Relaxed structures from a DFT study of a free-standing (001) film of 8 cation layers cut from antipolar orthorhombic (Pbca) Hf0.5Zr0.5O2; indexed on a 10.0 × 5.2 × 5.1 Å cell, Hf and Zr in alternate planes, bare

They can include metastable forms, forms that only their symmetry keeps from distorting, and reference structures, such as a clean host or a free molecule. Many lattices were held, and may come from another functional. Learned potentials proposed many of the starting structures, and made any amorphous part.

A film (16 Hf, 64 O and 16 Zr atoms), relaxed in r2SCAN+rVV10:
96
Lattice="5.238 0 0 0 10.0239 0 0 0 34" pbc="T T F"
O 4.23 0.005 6.986
O 1.551 5.045 6.992
O 1.838 1.922 7.635
O 4.465 3.087 7.721
Zr 2.602 3.679 8.117
Hf 0.013 1.327 8.157
Hf 0.416 6.058 8.246
Zr 3.034 9.013 8.184
O 4.593 7.856 8.712
O 1.968 7.195 8.779
O 3.959 5.258 9.284
O 1.341 9.827 9.262
O 3.872 0.276 9.487
O 1.264 4.765 9.507
O 0.577 2.075 10.152
O 3.173 2.931 10.177
Hf 2.506 6.172 10.641
Zr 5.126 8.846 10.634
Hf 2.376 1.157 10.708
Zr 4.985 3.836 10.691
O 3.31 7.931 11.249
O 0.697 7.097 11.278
O 4.002 0.236 11.933
O 3.894 5.268 11.927
O 1.267 9.786 11.912
O 1.386 4.799 11.951
O 1.959 2.068 12.616
O 4.59 2.926 12.64
Hf 0.172 1.146 13.226
Zr 2.787 3.842 13.224
Hf 0.213 6.149 13.179
Zr 2.83 8.86 13.18
O 1.976 7.105 13.821
O 4.61 7.917 13.788
O 3.873 0.239 14.461
O 1.254 4.792 14.478
O 3.992 5.25 14.47
O 1.373 9.804 14.455
O 0.647 2.088 15.12
O 3.252 2.912 15.157
Hf 2.445 6.157 15.712
Zr 5.068 8.854 15.712
Hf 2.431 1.144 15.755
Zr 5.054 3.843 15.757
O 3.27 7.922 16.317
O 0.668 7.103 16.356
O 3.988 0.242 16.987
O 1.369 4.791 17.002
O 3.871 5.254 17.014
O 1.252 9.803 16.997
O 1.953 2.091 17.645
O 4.588 2.91 17.683
Hf 0.19 6.157 18.244
Zr 2.805 8.855 18.243
Hf 0.177 1.145 18.288
Zr 2.791 3.842 18.288
O 4.607 7.924 18.844
O 1.974 7.1 18.879
O 3.867 0.239 19.529
O 1.248 4.793 19.545
O 3.986 5.252 19.539
O 1.367 9.805 19.522
O 0.646 2.094 20.179
O 3.249 2.906 20.213
Hf 2.408 1.137 20.821
Zr 5.029 3.849 20.82
Hf 2.449 6.159 20.773
Zr 5.072 8.854 20.776
O 0.662 7.081 21.384
O 3.269 7.939 21.36
O 1.235 9.812 22.049
O 3.965 0.257 22.074
O 1.354 4.775 22.088
O 3.858 5.249 22.067
O 1.924 2.086 22.722
O 4.549 2.92 22.751
Hf 0.245 6.17 23.292
Zr 2.875 8.849 23.309
Hf 0.115 1.161 23.36
Zr 2.733 3.835 23.366
O 2.044 7.088 23.848
O 4.685 7.943 23.823
O 3.987 5.288 24.512
O 1.357 9.777 24.494
O 3.9 0.246 24.716
O 1.28 4.816 24.738
O 0.653 2.184 25.222
O 3.265 2.845 25.286
Hf 2.205 1.046 25.755
Zr 4.825 4.001 25.815
Hf 2.608 6.339 25.843
Zr 0.019 8.691 25.883
O 3.394 8.099 26.279
O 0.783 6.935 26.365
O 1.071 0.034 27.008
O 3.63 5.018 27.014

A film (16 Hf, 64 O and 16 Zr atoms), relaxed in r2SCAN+rVV10:
96
Lattice="5.238 0 0 0 10.0239 0 0 0 34" pbc="T T F"
O 4.24 5.088 6.985
O 1.556 9.929 6.983
O 4.087 2.084 7.411
O 1.466 2.866 7.429
Zr 3.132 3.666 8.015
Hf 0.501 1.296 8.059
Zr 2.672 8.905 8.222
Hf 0.053 6.101 8.274
O 4.562 7.918 8.624
O 1.931 7.093 8.66
O 3.877 0.206 9.347
O 1.256 4.795 9.372
O 3.982 5.222 9.516
O 1.377 9.81 9.503
O 0.768 2.11 10.031
O 3.383 2.861 10.049
Hf 2.422 6.125 10.626
Zr 5.047 8.874 10.619
Hf 2.511 1.146 10.719
Zr 5.13 3.821 10.728
O 0.637 7.089 11.245
O 3.246 7.914 11.216
O 4.02 0.226 11.922
O 1.396 4.794 11.943
O 3.877 5.246 11.983
O 1.264 9.792 11.967
O 1.997 2.096 12.587
O 4.629 2.893 12.631
Hf 0.219 1.127 13.239
Zr 2.83 3.846 13.243
Hf 0.19 6.158 13.174
Zr 2.806 8.842 13.173
O 1.976 7.099 13.82
O 4.612 7.916 13.784
O 3.891 0.235 14.45
O 1.272 4.79 14.469
O 4.016 5.253 14.503
O 1.397 9.794 14.486
O 0.689 2.087 15.119
O 3.29 2.906 15.161
Hf 2.457 6.153 15.716
Zr 5.081 8.849 15.715
Hf 2.462 1.137 15.765
Zr 5.085 3.84 15.765
O 3.285 7.917 16.321
O 0.681 7.099 16.36
O 4.012 0.237 16.989
O 1.392 4.787 17.005
O 3.891 5.25 17.026
O 1.272 9.798 17.008
O 1.981 2.087 17.65
O 4.616 2.905 17.688
Hf 0.211 6.154 18.25
Zr 2.826 8.85 18.249
Hf 0.203 1.14 18.294
Zr 2.817 3.839 18.293
O 4.63 7.921 18.848
O 1.998 7.095 18.883
O 3.893 0.235 19.532
O 1.275 4.788 19.547
O 4.012 5.248 19.546
O 1.393 9.8 19.529
O 0.673 2.089 20.184
O 3.276 2.902 20.218
Hf 2.436 1.134 20.825
Zr 5.058 3.845 20.824
Hf 2.476 6.155 20.777
Zr 5.098 8.851 20.78
O 0.688 7.076 21.386
O 3.295 7.936 21.363
O 3.994 0.254 22.077
O 1.382 4.772 22.091
O 3.886 5.245 22.071
O 1.263 9.808 22.054
O 1.953 2.083 22.726
O 4.578 2.917 22.754
Hf 0.273 6.166 23.295
Zr 2.904 8.846 23.313
Hf 0.145 1.158 23.362
Zr 2.763 3.832 23.369
O 2.073 7.084 23.849
O 4.716 7.941 23.823
O 4.016 5.285 24.515
O 1.387 9.774 24.497
O 3.93 0.244 24.719
O 1.308 4.812 24.741
O 0.682 2.181 25.225
O 3.294 2.843 25.289
Hf 2.235 1.044 25.757
Zr 4.853 3.999 25.818
Hf 2.636 6.336 25.844
Zr 0.05 8.689 25.885
O 3.423 8.096 26.276
O 0.812 6.932 26.367
O 1.101 0.031 27.011
O 3.658 5.016 27.017

A film (16 Hf, 64 O and 16 Zr atoms), relaxed in r2SCAN+rVV10:
96
Lattice="5.238 0 0 0 10.0239 0 0 0 34" pbc="T T F"
O 4.208 5.1 6.978
O 1.522 9.943 6.976
O 4.055 2.095 7.401
O 1.434 2.881 7.421
Zr 3.102 3.678 8.006
Hf 0.469 1.31 8.051
Zr 2.635 8.918 8.216
Hf 0.018 6.114 8.268
O 4.525 7.93 8.618
O 1.895 7.106 8.654
O 3.842 0.219 9.341
O 1.221 4.808 9.366
O 3.946 5.235 9.509
O 1.341 9.823 9.496
O 0.736 2.124 10.023
O 3.351 2.872 10.04
Hf 2.387 6.137 10.62
Zr 5.011 8.887 10.612
Hf 2.478 1.159 10.713
Zr 5.095 3.833 10.721
O 0.604 7.102 11.239
O 3.213 7.926 11.211
O 3.988 0.239 11.916
O 1.364 4.806 11.937
O 3.845 5.258 11.978
O 1.231 9.804 11.961
O 1.965 2.108 12.58
O 4.597 2.904 12.623
Hf 0.188 1.139 13.234
Zr 2.799 3.857 13.238
Hf 0.159 6.169 13.168
Zr 2.775 8.853 13.167
O 1.945 7.111 13.815
O 4.581 7.926 13.779
O 3.862 0.246 14.442
O 1.243 4.801 14.461
O 3.988 5.264 14.498
O 1.368 9.805 14.482
O 0.663 2.098 15.113
O 3.265 2.916 15.154
Hf 2.428 6.162 15.71
Zr 5.053 8.86 15.709
Hf 2.439 1.148 15.759
Zr 5.062 3.849 15.76
O 3.255 7.926 16.317
O 0.652 7.112 16.357
O 3.99 0.246 16.977
O 1.368 4.798 16.995
O 3.863 5.258 17.023
O 1.247 9.81 17.005
O 1.963 2.099 17.644
O 4.598 2.913 17.683
Hf 0.177 6.16 18.242
Zr 2.791 8.86 18.241
Hf 0.187 1.15 18.291
Zr 2.801 3.848 18.292
O 4.588 7.927 18.847
O 1.953 7.109 18.887
O 3.865 0.251 19.502
O 1.247 4.792 19.519
O 1.372 9.812 19.539
O 3.991 5.257 19.558
O 0.671 2.097 20.185
O 3.272 2.914 20.222
Hf 2.457 1.156 20.833
Zr 5.078 3.84 20.833
Hf 2.427 6.149 20.767
Zr 5.055 8.867 20.762
O 0.65 7.118 21.421
O 3.256 7.914 21.377
O 4.009 0.244 22.023
O 1.384 4.79 22.039
O 3.866 5.249 22.085
O 1.251 9.816 22.063
O 2.012 2.087 22.762
O 4.641 2.912 22.789
Hf 0.138 6.168 23.288
Zr 2.759 8.842 23.279
Hf 0.228 1.123 23.381
Zr 2.843 3.872 23.388
O 1.881 7.133 23.975
O 4.502 7.882 23.961
O 3.907 0.22 24.491
O 1.273 4.809 24.504
O 1.395 9.817 24.634
O 4.011 5.228 24.66
O 0.721 2.092 25.346
O 3.328 2.916 25.383
Hf 2.598 1.099 25.732
Zr 5.218 3.903 25.785
Hf 2.148 6.318 25.948
Zr 4.752 8.686 25.994
O 3.8 7.103 26.599
O 1.182 7.888 26.578
O 3.644 0.084 27.023
O 1.096 4.926 27.024
